Relaxed point defects in Hf6C5N (C2/m)

Each is one defect in a periodic cell, named by the atoms that it adds and removes. Nearby atoms may have rearranged, and its site needn't be the most stable one. Unless it was free, the lattice is the bulk crystal's, which may come from another functional.

Sr in place of one Hf atom (C30Hf35N6Sr), relaxed in r2SCAN:
72
Lattice="0 9.8078 0 -6.6071 -4.9039 -5.3389 -3.7711 0 10.6769" pbc="T T T"
Sr -5.644 -3.306 -3.98
Hf -5.66 0.003 -4.012
Hf -5.669 3.25 -4.012
N -7.547 0.003 -2.664
C -4.717 1.643 -2.666
C -7.547 3.265 -2.667
C -4.663 -1.537 -2.586
N -4.654 4.794 -2.574
Hf -6.607 -1.631 -1.323
Hf -3.771 0.02 -1.313
Hf -6.602 1.64 -1.328
Hf -3.769 3.265 -1.325
Hf -6.621 4.902 -1.314
Hf -3.773 6.548 -1.323
C -5.666 -3.267 0.002
C -5.663 0.011 0.012
C -8.49 1.634 -0.004
C -2.817 1.631 0.024
C -5.664 3.266 0.011
C -2.834 4.911 0.008
C -2.833 8.169 0.011
Hf -7.551 -3.264 1.332
Hf -4.718 -1.633 1.331
Hf -7.544 -0.001 1.326
Hf -1.89 -0.009 1.329
Hf -4.721 1.64 1.338
Hf -7.551 3.268 1.332
Hf -1.887 3.269 1.338
Hf -4.708 4.901 1.327
Hf -1.889 6.542 1.327
C -9.434 -3.265 2.667
C -6.598 -1.632 2.656
N -3.786 -0.004 2.677
C -6.608 1.64 2.673
C -3.786 3.272 2.676
N -6.601 4.899 2.656
C -3.759 6.544 2.661
C -1.059 1.642 2.76
Hf -8.486 -1.638 4.001
Hf -5.666 0 4.008
Hf -8.493 1.636 4.001
Hf -2.851 1.64 4.024
Hf -5.661 3.266 4.004
Hf -8.494 4.896 3.996
Hf -2.832 4.904 4.013
Hf -5.636 6.542 3.985
Hf -2.826 8.171 4.007
C -7.433 6.539 5.247
C -4.706 -1.627 5.33
C -7.55 0 5.334
C -4.73 1.635 5.347
C -7.552 3.269 5.332
C -4.706 4.899 5.332
C -1.891 3.277 5.352
C -1.889 9.803 5.35
Hf -6.598 -1.629 6.662
Hf -3.772 -0.002 6.665
Hf -6.608 1.638 6.676
Hf -3.777 3.269 6.672
Hf -6.589 4.897 6.653
Hf -3.77 6.542 6.661
N -5.659 0.005 7.994
C -5.66 3.262 7.995
N -2.829 4.913 7.994
C -5.673 6.543 7.985
C -2.828 8.16 7.994
Hf -4.712 1.639 9.344
Hf -4.727 4.918 9.336
Hf -4.725 8.156 9.326
C -3.824 3.362 10.6
C -3.831 9.711 10.59
C -3.774 6.537 10.671
